Relaxed structures from a DFT study of interstitial O in a stack of monoclinic HfO2(010) between Mo(110) electrodes with 5.6 more O per nm²

They can include metastable forms and reference structures, such as a clean host or a free molecule. Learned potentials proposed many of the starting structures, and made any amorphous part.

A periodic cell (Hf56Mo75O125), relaxed in r2SCAN:
256
Lattice="10.59 0 0 -1.6816 10.0883 0 -0.1836 -0.7258 30.254" pbc="T T T"
Mo 4.989 2.485 0.046
Mo 7.869 5.636 0.002
Mo 8.132 8.334 0.042
Mo 7.57 0.49 0.095
Mo 7.643 3.081 0.085
Mo -0.197 3.819 0.123
Mo -0.057 6.451 0.07
Mo 0.221 9.098 0.103
Mo 0.782 0.037 2.148
Mo 6.187 1.382 2.15
Mo 3.76 3.433 2.134
Mo 4.002 6.117 2.121
Mo 4.233 8.785 2.117
Mo 6.999 9.491 2.142
Mo 3.494 0.719 2.17
Mo 8.968 2.086 2.239
Mo 1.033 2.712 2.171
Mo 6.458 4.103 2.242
Mo 9.14 4.771 2.239
Mo 1.304 5.443 2.219
Mo 6.669 6.783 2.209
Mo -1.17 7.417 2.216
Mo 1.538 8.097 2.204
Mo 7.423 0.405 4.389
Mo 10.123 1.067 4.395
Mo 2.264 1.747 4.387
Mo 4.961 2.418 4.372
Mo 7.673 3.098 4.387
Mo -0.192 3.765 4.427
Mo 2.523 4.453 4.382
Mo 5.198 5.102 4.403
Mo 7.934 5.779 4.43
Mo 0.056 6.442 4.432
Mo 2.785 7.141 4.405
Mo 5.49 7.796 4.381
Mo 8.205 8.476 4.423
Mo 0.315 9.133 4.412
Mo 3.038 9.809 4.364
Mo 6.212 1.383 6.518
Mo 1.074 2.774 6.547
Mo 0.786 0.042 6.646
Mo 3.512 0.753 6.587
Mo 8.93 2.071 6.611
Mo 6.415 4.094 6.575
Mo 9.171 4.783 6.625
Mo 1.281 5.463 6.647
Mo 6.683 6.775 6.606
Mo 1.546 8.144 6.624
Mo 4.258 8.819 6.629
Mo 6.966 9.443 6.627
Mo 3.739 3.442 6.66
Mo 3.978 6.132 6.651
Mo -1.186 7.433 6.677
Mo 10.222 1.298 8.679
Mo 5.041 2.334 8.722
Mo 7.589 2.945 8.709
Mo 7.867 5.651 8.749
Mo 0.287 9.204 8.717
Mo 3.119 9.821 8.687
Mo 7.451 0.428 8.848
Mo 2.264 1.722 8.801
Mo 2.413 4.358 8.828
Mo -0.205 3.923 8.857
Mo 5.273 5.143 8.873
Mo 0.091 6.544 8.949
Mo 2.695 7.195 8.891
Mo 5.477 7.734 8.872
Mo 7.998 8.437 8.907
O 9.354 0.09 9.992
O 3.54 5.514 10.089
O -0.885 8.148 10.145
O 9.411 5.444 10.2
O 4.025 8.027 10.428
O 2.105 0.32 10.549
O -0.233 2.55 10.5
O 2.403 2.958 10.476
O 6.534 5.248 10.579
O 1.361 7.078 10.636
O 6.772 7.865 10.574
O 5.005 2.804 10.663
O 7.776 2.943 10.687
O 7.034 0.393 10.897
Hf 3.665 1.491 11.542
Hf 8.837 1.433 11.572
Hf 8.006 6.412 11.598
Hf 2.899 6.501 11.831
Hf 0.318 8.688 11.846
Hf 0.972 3.478 11.963
Hf 6.34 3.599 12.025
Hf 5.424 8.792 12.013
O 2.146 9.651 12.245
O 2.596 4.734 12.636
O 8.81 -0.287 12.711
O 7.951 4.791 12.762
O -1.19 7.356 12.833
O -0.352 2.256 13.019
O 2.288 2.273 12.96
O 4.943 2.281 13.088
O 6.741 7.317 13.081
O 4.131 7.447 13.069
O 7.611 2.297 13.162
O 1.466 7.426 13.191
O 0.063 4.785 13.281
O 5.278 4.832 13.285
O -0.668 9.752 13.257
O 6.184 -0.205 13.515
Hf 3.699 3.665 14.131
Hf 9.046 3.674 14.144
Hf 8.185 8.711 14.059
Hf 2.754 9.041 14.28
O 3.217 0.533 14.617
Hf 1.201 1.249 14.57
Hf 0.175 6.459 14.556
Hf 5.449 6.467 14.565
Hf 6.374 1.435 14.692
O 10.007 0.324 15.15
O 3.721 5.389 15.214
O 9.054 5.406 15.235
O -0.165 2.805 15.634
O 2.435 2.842 15.592
O 5.08 2.807 15.639
O -1.043 7.846 15.613
O 6.906 7.837 15.565
O 7.78 2.818 15.657
O 4.261 7.782 15.681
O 1.577 7.895 15.697
O 5.178 0.154 15.899
O 7.568 0.319 15.884
O 1.095 5.401 15.989
O 6.384 5.367 15.996
O 1.628 0.471 16.419
Hf 3.633 1.285 16.629
Hf 9.112 1.394 16.653
Hf 2.813 6.477 16.7
Hf 8.078 6.466 16.688
Hf 1.106 3.65 17.124
Hf 5.489 8.809 17.072
Hf 6.368 3.661 17.159
Hf 0.167 8.7 17.201
O 9.004 -0.316 17.8
O 2.804 4.736 17.801
O 8.072 4.743 17.824
O 3.554 -0.334 17.893
O -0.31 2.284 18.203
O 4.948 2.284 18.169
O -1.243 7.325 18.174
O 4.047 7.345 18.207
O 6.681 7.36 18.221
O 2.312 2.305 18.302
O 7.613 2.27 18.256
O 1.421 7.298 18.3
O 6.302 -0.317 18.642
O 0.146 4.729 18.613
O 5.442 4.737 18.628
O 1.024 -0.41 18.819
Hf 3.713 3.664 19.271
Hf 9.012 3.67 19.269
Hf 2.845 8.713 19.302
Hf 8.133 8.725 19.306
Hf 1.015 1.402 19.732
Hf 6.299 1.422 19.706
Hf 0.146 6.438 19.738
Hf 5.424 6.481 19.698
O 4.558 0.363 20.417
O 9.822 0.38 20.403
O 3.696 5.415 20.393
O 8.991 5.401 20.391
O 2.439 2.801 20.808
O 5.075 2.807 20.848
O 7.72 2.817 20.768
O 1.575 7.859 20.805
O 6.857 7.859 20.775
O -0.218 2.808 20.861
O -1.078 7.823 20.889
O 4.22 7.846 20.892
O 7.193 0.376 21.246
O 1.065 5.403 21.241
O 6.342 5.426 21.22
O 1.895 0.385 21.298
Hf 3.655 1.406 21.884
Hf 8.938 1.431 21.876
Hf 2.802 6.461 21.889
Hf 8.083 6.466 21.87
Hf 1.075 3.645 22.311
Hf 6.352 3.686 22.285
Hf 0.223 8.706 22.322
Hf 5.501 8.725 22.323
O 3.642 -0.311 23.043
O 8.935 -0.302 23.013
O 2.805 4.726 22.999
O 8.093 4.733 22.962
O -0.35 2.259 23.38
O 4.924 2.282 23.368
O 7.572 2.294 23.42
O -1.221 7.336 23.398
O 1.43 7.326 23.44
O 4.064 7.337 23.434
O 6.716 7.333 23.434
O 2.288 2.284 23.498
O 6.264 -0.317 23.832
O 0.16 4.715 23.807
O 5.443 4.72 23.824
O 1.029 -0.331 23.873
Hf 8.997 3.686 24.431
Hf 3.698 3.676 24.462
Hf 8.174 8.748 24.451
Hf 2.864 8.757 24.511
Hf 6.27 1.444 24.887
Hf 0.158 6.428 24.882
Hf 5.448 6.447 24.91
Hf 1.022 1.39 24.964
O 3.725 5.353 25.639
O 9 5.412 25.569
O 9.946 0.309 25.695
O 4.605 0.357 25.737
O 7.682 2.867 25.892
O 1.599 7.799 25.928
O 6.928 7.864 25.911
O -0.268 2.806 25.983
O 5.08 2.817 26.011
O 2.376 2.874 26.014
O -1.028 7.837 26.102
O 4.253 7.764 26.197
O 7.289 0.343 26.277
O 1.025 5.408 26.438
O 6.394 5.475 26.419
O 2.088 0.36 26.481
Hf 8.886 1.513 27.03
Hf 3.69 1.657 27.137
Hf 2.783 6.367 27.108
Hf 8.15 6.489 27.1
Hf 0.297 8.649 27.404
Hf 5.685 8.756 27.356
Hf 0.897 3.599 27.544
Hf 6.421 3.731 27.489
O 8.078 4.83 28.232
O 7.404 2.193 28.332
O 8.705 -0.094 28.4
O -0.442 2.232 28.487
O 2.178 2.342 28.532
O 4.737 3.055 28.508
O 2.145 4.939 28.536
O 6.805 7.381 28.491
O 1.956 7.797 28.471
O -0.892 7.2 28.686
O 4.217 6.062 28.837
O 1.121 -0.285 28.931
O 3.947 0.483 28.853
O 4.506 8.785 29.035
Mo 9.937 0.376 30.069
Mo 2.14 0.999 30.199
Mo 2.185 3.665 30.226
Mo 5.02 4.464 30.17
Mo 2.491 6.339 30.16
Mo 5.402 7.07 30.168
Mo 2.682 9 30.192

A periodic cell (Hf56Mo75O125), relaxed in r2SCAN:
256
Lattice="10.59 0 0 -1.6816 10.0883 0 -0.1836 -0.7258 30.254" pbc="T T T"
Mo 4.972 2.484 0.047
Mo 7.857 5.638 0.006
Mo 7.557 0.491 0.1
Mo 7.628 3.085 0.087
Mo -0.214 3.833 0.121
Mo -0.068 6.456 0.068
Mo 8.114 8.346 0.06
Mo 0.189 9.112 0.111
Mo 6.171 1.386 2.144
Mo 3.745 3.437 2.134
Mo 3.987 6.122 2.12
Mo 4.219 8.788 2.112
Mo 6.981 9.494 2.147
Mo 0.766 0.044 2.157
Mo 3.475 0.721 2.165
Mo 8.953 2.093 2.236
Mo 1.017 2.716 2.171
Mo 6.441 4.107 2.239
Mo 9.127 4.777 2.24
Mo 1.289 5.447 2.216
Mo 6.657 6.785 2.208
Mo -1.186 7.42 2.219
Mo 1.521 8.101 2.203
Mo 7.409 0.411 4.378
Mo 10.107 1.073 4.392
Mo 2.247 1.752 4.377
Mo 4.942 2.421 4.366
Mo 7.658 3.102 4.382
Mo -0.205 3.77 4.426
Mo 2.509 4.461 4.38
Mo 5.186 5.109 4.398
Mo 7.921 5.781 4.427
Mo 0.044 6.449 4.431
Mo 2.768 7.143 4.397
Mo 5.472 7.799 4.384
Mo 8.19 8.476 4.423
Mo 0.299 9.137 4.412
Mo 3.021 9.813 4.361
Mo 6.199 1.39 6.511
Mo 1.061 2.774 6.538
Mo 0.769 0.041 6.642
Mo 3.494 0.753 6.583
Mo 8.913 2.07 6.601
Mo 3.725 3.446 6.637
Mo 6.401 4.096 6.558
Mo 9.166 4.779 6.62
Mo 6.671 6.783 6.615
Mo 1.521 8.142 6.62
Mo 4.243 8.82 6.603
Mo 6.954 9.453 6.615
Mo 1.269 5.468 6.66
Mo 3.964 6.136 6.655
Mo -1.202 7.433 6.679
Mo 3.055 9.848 8.636
Mo 10.201 1.299 8.665
Mo 5.024 2.377 8.714
Mo 7.58 2.953 8.685
Mo 7.861 5.634 8.731
Mo 0.252 9.198 8.729
Mo 7.396 0.399 8.829
Mo 2.246 1.735 8.783
Mo 2.414 4.314 8.819
Mo 5.274 5.11 8.833
Mo 5.448 7.788 8.839
Mo -0.203 3.91 8.854
Mo 0.073 6.549 8.938
Mo 2.697 7.24 8.882
Mo 8.002 8.442 8.897
O 9.311 0.099 9.97
O 3.55 5.46 10.06
O 9.421 5.42 10.203
O -0.932 8.14 10.226
O -0.246 2.534 10.529
O 2.393 2.91 10.536
O 4.062 7.914 10.535
O 2.139 0.257 10.621
O 6.521 5.272 10.602
O 6.794 7.867 10.56
O 4.998 2.787 10.692
O 7.756 2.952 10.681
O 1.365 7.11 10.65
O 7.003 0.378 10.929
Hf 8.798 1.425 11.528
Hf 3.648 1.48 11.508
Hf 8.043 6.438 11.519
Hf 2.922 6.451 11.744
Hf 0.3 8.676 11.891
Hf 0.969 3.449 11.955
Hf 6.331 3.631 11.984
Hf 5.462 8.747 11.966
O 2.08 9.714 12.486
O 2.619 4.687 12.629
O 7.201 9.773 12.641
O 7.968 4.807 12.735
O -1.182 7.364 12.874
O 2.255 2.203 13.039
O -0.407 2.27 13.034
O 4.896 2.284 13.124
O 6.749 7.304 13.081
O 4.114 7.392 13.1
O 7.55 2.294 13.152
O 1.489 7.358 13.174
O 0.073 4.764 13.317
O 5.303 4.818 13.347
O -0.633 9.756 13.393
O 6.305 -0.307 13.576
Hf 3.679 3.694 14.123
Hf 8.976 3.705 14.108
Hf 8.157 8.716 14.051
Hf 2.861 8.779 14.17
Hf 0.15 6.45 14.54
Hf 0.973 1.366 14.553
Hf 6.278 1.434 14.607
Hf 5.463 6.477 14.565
O 9.805 0.419 15.085
O 4.5 0.403 15.25
O 3.706 5.427 15.227
O 9.026 5.417 15.234
O 6.863 7.833 15.549
O 2.399 2.798 15.575
O 7.722 2.818 15.626
O -1.066 7.854 15.636
O -0.24 2.813 15.683
O 5.046 2.846 15.712
O 1.576 7.873 15.651
O 4.226 7.866 15.721
O 1.071 5.403 16.013
O 6.372 5.409 16.036
O 1.841 0.378 16.096
O 7.22 0.384 16.129
Hf 8.954 1.444 16.694
Hf 2.801 6.473 16.722
Hf 8.097 6.491 16.704
Hf 3.61 1.444 16.75
Hf 1.049 3.675 17.143
Hf 6.345 3.699 17.165
Hf 0.205 8.713 17.16
Hf 5.514 8.718 17.167
O 7.765 9.503 17.3
O 3.597 -0.307 17.827
O 2.793 4.725 17.806
O 8.096 4.761 17.815
O -0.38 2.262 18.202
O 4.901 2.3 18.214
O -1.179 7.312 18.194
O 4.09 7.333 18.214
O 2.261 2.305 18.277
O 7.546 2.346 18.272
O 1.446 7.322 18.284
O 6.744 7.365 18.274
O 8.572 -0.076 18.381
O 6.164 -0.297 18.605
O 0.157 4.713 18.645
O 1.053 -0.34 18.738
O 5.438 4.747 18.656
Hf 3.699 3.7 19.317
Hf 8.987 3.687 19.3
Hf 2.841 8.727 19.306
Hf 8.241 8.693 19.376
Hf 6.278 1.415 19.737
Hf 1.012 1.417 19.78
Hf 0.172 6.44 19.752
Hf 5.449 6.481 19.753
O 4.558 0.359 20.445
O 3.706 5.429 20.414
O 9.002 5.422 20.4
O 9.955 0.327 20.534
O 2.435 2.805 20.802
O 7.725 2.807 20.782
O 1.578 7.853 20.805
O 6.89 7.852 20.797
O -0.224 2.818 20.862
O 5.076 2.808 20.861
O -1.056 7.839 20.875
O 4.232 7.856 20.889
O 7.236 0.352 21.199
O 1.075 5.402 21.245
O 6.354 5.418 21.238
O 1.943 0.376 21.275
Hf 3.656 1.415 21.916
Hf 8.951 1.429 21.903
Hf 2.803 6.478 21.924
Hf 8.091 6.464 21.91
Hf 1.071 3.658 22.342
Hf 6.357 3.678 22.322
Hf 0.238 8.722 22.354
Hf 5.51 8.729 22.351
O 2.806 4.73 23.004
O 8.097 4.729 22.975
O 3.636 -0.304 23.066
O 8.911 -0.29 23.053
O -0.348 2.272 23.384
O 4.93 2.289 23.378
O 7.576 2.29 23.423
O 1.437 7.33 23.44
O 4.074 7.347 23.433
O 6.724 7.332 23.438
O -1.211 7.351 23.388
O 2.29 2.287 23.488
O 6.252 -0.295 23.809
O 0.161 4.728 23.809
O 5.448 4.727 23.827
O 1.023 -0.309 23.86
Hf 3.703 3.68 24.485
Hf 9.006 3.69 24.46
Hf 2.878 8.76 24.543
Hf 8.184 8.754 24.478
Hf 6.276 1.447 24.912
Hf 0.167 6.437 24.912
Hf 5.46 6.448 24.936
Hf 1.036 1.398 24.996
O 3.735 5.363 25.636
O 9.011 5.423 25.573
O 9.965 0.314 25.706
O 4.622 0.358 25.746
O 7.685 2.87 25.893
O 1.601 7.801 25.925
O 6.934 7.866 25.914
O -0.264 2.811 25.99
O 5.083 2.824 26.012
O 2.383 2.877 26.001
O -1.017 7.851 26.091
O 4.257 7.776 26.183
O 7.309 0.331 26.255
O 1.034 5.407 26.437
O 6.403 5.473 26.418
O 2.097 0.361 26.475
Hf 8.883 1.514 27.039
Hf 2.788 6.366 27.126
Hf 8.162 6.501 27.124
Hf 3.687 1.668 27.154
Hf 0.304 8.652 27.434
Hf 5.687 8.757 27.375
Hf 6.42 3.739 27.516
Hf 0.876 3.614 27.585
O 8.084 4.83 28.228
O 7.388 2.18 28.32
O 8.702 -0.094 28.392
O -0.459 2.231 28.495
O 2.167 2.344 28.52
O 4.723 3.06 28.503
O 2.144 4.942 28.539
O 6.803 7.381 28.486
O 1.974 7.799 28.45
O -0.887 7.204 28.651
O 3.94 0.479 28.841
O 4.214 6.066 28.829
O 1.1 -0.274 28.926
O 4.494 8.793 29.03
Mo 9.922 0.38 30.074
Mo 2.121 1.004 30.206
Mo 2.181 3.663 30.236
Mo 5.013 4.461 30.168
Mo 2.479 6.344 30.168
Mo 5.389 7.07 30.176
Mo 2.663 8.997 30.189

A periodic cell (Hf56Mo75O125), relaxed in r2SCAN:
256
Lattice="10.59 0 0 -1.6816 10.0883 0 -0.1836 -0.7258 30.254" pbc="T T T"
Mo 4.986 2.482 0.049
Mo 7.867 5.635 0.003
Mo 8.131 8.333 0.045
Mo 7.57 0.489 0.098
Mo 7.642 3.079 0.087
Mo -0.198 3.815 0.126
Mo -0.058 6.452 0.073
Mo 0.217 9.1 0.106
Mo 3.758 3.431 2.137
Mo 3.999 6.115 2.123
Mo 4.231 8.785 2.119
Mo 6.998 9.49 2.144
Mo 0.781 0.039 2.151
Mo 3.493 0.718 2.175
Mo 6.186 1.381 2.153
Mo 8.966 2.085 2.243
Mo 1.03 2.713 2.171
Mo 6.456 4.101 2.244
Mo 9.138 4.77 2.242
Mo 1.303 5.443 2.22
Mo 6.667 6.782 2.211
Mo -1.171 7.416 2.218
Mo 1.536 8.096 2.205
Mo 7.42 0.401 4.396
Mo 10.124 1.066 4.399
Mo 2.264 1.744 4.394
Mo 4.962 2.418 4.376
Mo 7.671 3.096 4.392
Mo -0.191 3.763 4.428
Mo 2.522 4.449 4.385
Mo 5.197 5.1 4.406
Mo 7.934 5.777 4.432
Mo 0.057 6.442 4.435
Mo 2.786 7.141 4.408
Mo 5.489 7.794 4.378
Mo 8.206 8.476 4.425
Mo 0.314 9.129 4.416
Mo 3.036 9.807 4.368
Mo 6.203 1.378 6.528
Mo 3.506 0.756 6.588
Mo 8.931 2.07 6.612
Mo 1.075 2.777 6.555
Mo 6.414 4.092 6.585
Mo 9.172 4.783 6.631
Mo 1.28 5.461 6.643
Mo 3.975 6.126 6.649
Mo 6.684 6.772 6.599
Mo 1.55 8.155 6.636
Mo 4.256 8.82 6.641
Mo 6.966 9.443 6.625
Mo 0.786 0.042 6.652
Mo 3.739 3.44 6.667
Mo -1.186 7.432 6.679
Mo 10.223 1.297 8.682
Mo 5.033 2.296 8.722
Mo 7.601 2.944 8.71
Mo 0.286 9.204 8.717
Mo 7.47 0.44 8.847
Mo 2.268 1.723 8.805
Mo 2.41 4.367 8.842
Mo 7.863 5.657 8.752
Mo 3.169 9.791 8.751
Mo -0.187 3.921 8.862
Mo 5.279 5.151 8.883
Mo 2.677 7.182 8.879
Mo 5.494 7.716 8.852
Mo 7.991 8.434 8.911
Mo 0.088 6.542 8.95
O 9.36 0.087 9.999
O 3.549 5.539 10.106
O -0.892 8.148 10.149
O 9.404 5.445 10.199
O 3.968 8.163 10.309
O 2.108 0.32 10.548
O -0.226 2.547 10.504
O 2.413 2.963 10.485
O 6.536 5.249 10.584
O 1.354 7.089 10.64
O 6.754 7.866 10.584
O 5.011 2.814 10.656
O 7.786 2.955 10.691
O 7.042 0.412 10.901
Hf 3.672 1.493 11.536
Hf 8.841 1.441 11.571
Hf 8.006 6.415 11.601
Hf 2.87 6.483 11.842
Hf 0.314 8.693 11.846
Hf 0.971 3.472 11.966
Hf 6.342 3.6 12.024
Hf 5.434 8.812 12.006
O 2.138 9.654 12.254
O 8.805 -0.281 12.717
O 2.582 4.732 12.652
O 7.947 4.797 12.767
O -1.188 7.359 12.838
O -0.353 2.255 13.025
O 2.29 2.271 12.963
O 4.15 7.438 13.005
O 4.945 2.277 13.084
O 6.748 7.325 13.088
O 7.612 2.299 13.164
O 1.466 7.427 13.199
O 0.058 4.786 13.281
O 5.275 4.827 13.286
O -0.67 9.755 13.261
O 6.18 -0.21 13.518
Hf 3.702 3.657 14.136
Hf 9.043 3.676 14.146
Hf 8.184 8.713 14.064
Hf 2.744 9.048 14.28
O 3.218 0.538 14.623
Hf 1.198 1.252 14.574
Hf 0.168 6.46 14.558
Hf 5.45 6.466 14.556
Hf 6.373 1.434 14.691
O 10.006 0.326 15.155
O 3.716 5.391 15.205
O 9.05 5.407 15.239
O -0.166 2.806 15.636
O 2.433 2.843 15.595
O 5.079 2.807 15.637
O -1.048 7.847 15.615
O 6.902 7.839 15.569
O 7.777 2.819 15.659
O 4.255 7.785 15.656
O 1.571 7.898 15.699
O 5.179 0.154 15.904
O 7.569 0.319 15.879
O 1.092 5.402 15.989
O 6.379 5.368 15.992
O 1.627 0.471 16.42
Hf 3.631 1.285 16.634
Hf 9.109 1.396 16.656
Hf 2.81 6.478 16.694
Hf 8.073 6.468 16.691
Hf 1.104 3.651 17.126
Hf 5.482 8.81 17.065
Hf 6.366 3.662 17.159
Hf 0.164 8.701 17.203
O 8.996 -0.316 17.8
O 2.804 4.738 17.798
O 8.067 4.744 17.825
O 3.551 -0.333 17.896
O -0.313 2.285 18.204
O 4.946 2.286 18.168
O -1.247 7.326 18.175
O 4.046 7.349 18.194
O 6.677 7.361 18.221
O 2.31 2.306 18.303
O 7.61 2.271 18.255
O 1.419 7.298 18.3
O 6.3 -0.316 18.64
O 0.143 4.731 18.614
O 5.44 4.738 18.627
O 1.02 -0.408 18.819
Hf 3.711 3.666 19.271
Hf 9.01 3.671 19.27
Hf 2.845 8.713 19.301
Hf 8.128 8.727 19.306
Hf 1.012 1.403 19.733
Hf 6.297 1.421 19.706
Hf 0.145 6.439 19.739
Hf 5.423 6.482 19.697
O 4.557 0.362 20.416
O 9.82 0.382 20.403
O 3.694 5.418 20.39
O 8.99 5.402 20.391
O 2.437 2.802 20.809
O 5.074 2.807 20.847
O 7.718 2.817 20.768
O 1.574 7.86 20.804
O 6.855 7.859 20.775
O -0.219 2.809 20.861
O -1.079 7.824 20.889
O 4.219 7.847 20.889
O 7.191 0.377 21.246
O 1.063 5.404 21.241
O 6.341 5.426 21.218
O 1.894 0.386 21.298
Hf 3.654 1.406 21.884
Hf 8.936 1.432 21.877
Hf 2.801 6.461 21.889
Hf 8.082 6.468 21.87
Hf 1.074 3.645 22.312
Hf 6.351 3.686 22.285
Hf 0.222 8.706 22.322
Hf 5.5 8.726 22.323
O 3.641 -0.311 23.043
O 8.933 -0.302 23.013
O 2.805 4.727 22.998
O 8.092 4.733 22.962
O -0.352 2.259 23.381
O 4.923 2.283 23.368
O 7.571 2.294 23.419
O -1.222 7.336 23.398
O 1.429 7.327 23.439
O 4.063 7.338 23.432
O 6.715 7.333 23.434
O 2.287 2.284 23.497
O 6.263 -0.316 23.831
O 0.159 4.715 23.807
O 5.442 4.721 23.823
O 1.028 -0.331 23.873
Hf 8.996 3.687 24.431
Hf 3.698 3.676 24.462
Hf 8.173 8.748 24.452
Hf 2.863 8.757 24.511
Hf 6.27 1.444 24.888
Hf 0.157 6.429 24.883
Hf 5.447 6.447 24.91
Hf 1.022 1.39 24.965
O 3.725 5.354 25.638
O 9 5.413 25.569
O 9.945 0.309 25.695
O 4.605 0.357 25.737
O 7.683 2.866 25.892
O 1.599 7.799 25.928
O 6.928 7.864 25.911
O -0.269 2.806 25.983
O 5.079 2.818 26.011
O 2.376 2.873 26.014
O -1.028 7.837 26.102
O 4.253 7.765 26.197
O 7.289 0.343 26.277
O 1.026 5.407 26.437
O 6.394 5.474 26.419
O 2.088 0.359 26.482
Hf 8.885 1.513 27.03
Hf 3.69 1.657 27.138
Hf 2.783 6.368 27.108
Hf 8.15 6.489 27.101
Hf 0.297 8.648 27.405
Hf 5.685 8.755 27.357
Hf 0.898 3.598 27.543
Hf 6.421 3.73 27.489
O 8.078 4.829 28.233
O 7.405 2.193 28.333
O 8.704 -0.095 28.401
O -0.442 2.233 28.487
O 2.178 2.342 28.532
O 4.739 3.052 28.508
O 2.142 4.939 28.538
O 6.804 7.38 28.491
O 1.958 7.797 28.47
O -0.892 7.2 28.686
O 4.216 6.061 28.837
O 1.12 -0.285 28.931
O 3.943 0.482 28.854
O 4.505 8.785 29.035
Mo 9.936 0.376 30.07
Mo 2.141 0.999 30.199
Mo 2.185 3.666 30.228
Mo 5.021 4.462 30.171
Mo 2.49 6.338 30.161
Mo 5.4 7.068 30.17
Mo 2.682 8.998 30.193
